Mg4MoN4 (P-43m)

This crystal was derived from Mg4ReN4 (P-43m; itself a randomly generated crystal) by replacing Re by Mo. The last PBEsol run on this cell left a force of 0.11 eV/Å, so it isn't at rest in the electronic state that this run found.

We optimised the atoms and lattice with plane-wave PBEsol in VASP, keeping the symmetry. We then ran r2SCAN (VASP) on the result. For comparison we relaxed it with the machine-learned potential PET-OMat-S.

Computing times, on virtual CPUs of a shared server
Method | k-points | One run
PBEsol (VASP) | 7×7×7 | 2.6 min on 1 CPU
r2SCAN (VASP) | 7×7×7 | 4.7 min on 1 CPU
PET-OMat-S | n/a | under 1 s on 1 CPU
One run is the wall time to compute the 9-atom cell from scratch, at fixed geometry with those k-points, plus any analysis of its bands, orbitals and charges, which differs between methods.

In a related crystal, the spin moment per atom still moved on a denser k-mesh. Bulk Mg4MoN4 was computed with parallel spins. At its relaxed geometry under PBEsol, one antiparallel start ends about 25 meV per magnetic atom higher, and no other order was tried.

The crystal is cubic (P-43m). Its primitive cell in JSON:
{"lattice_angstrom": [[-4.8295, 0.0, 0.0], [0.0, -4.8295, 0.0], [0.0, 0.0, 4.8295]], "species": ["N", "N", "N", "N", "Mg", "Mg", "Mg", "Mg", "Mo"], "fractional": [[0.7455, 0.7455, 0.2545], [0.2545, 0.2545, 0.2545], [0.7455, 0.2545, 0.7455], [0.2545, 0.7455, 0.7455], [0.5, 0.0, 0.0], [0.0, 0.5, 0.0], [0.0, 0.0, 0.0], [0.0, 0.0, 0.5], [0.5, 0.5, 0.5]]}

At 0 K, PET-OMat-S finds no imaginary vibration in a supercell of 72 atoms.

Formation energy (eV/atom): PBEsol gives −0.264, PET-OMat-S gives −0.279
Spin moment per atom (μB): PBEsol gives 0.17, r2SCAN gives 0.22
Volume per atom (Å³): PBEsol gives 12.52, PET-OMat-S gives 12.84
Bulk modulus (GPa): PET-OMat-S gives 129

It has no band gap in PBEsol, and the states at the Fermi level are mainly Mo d.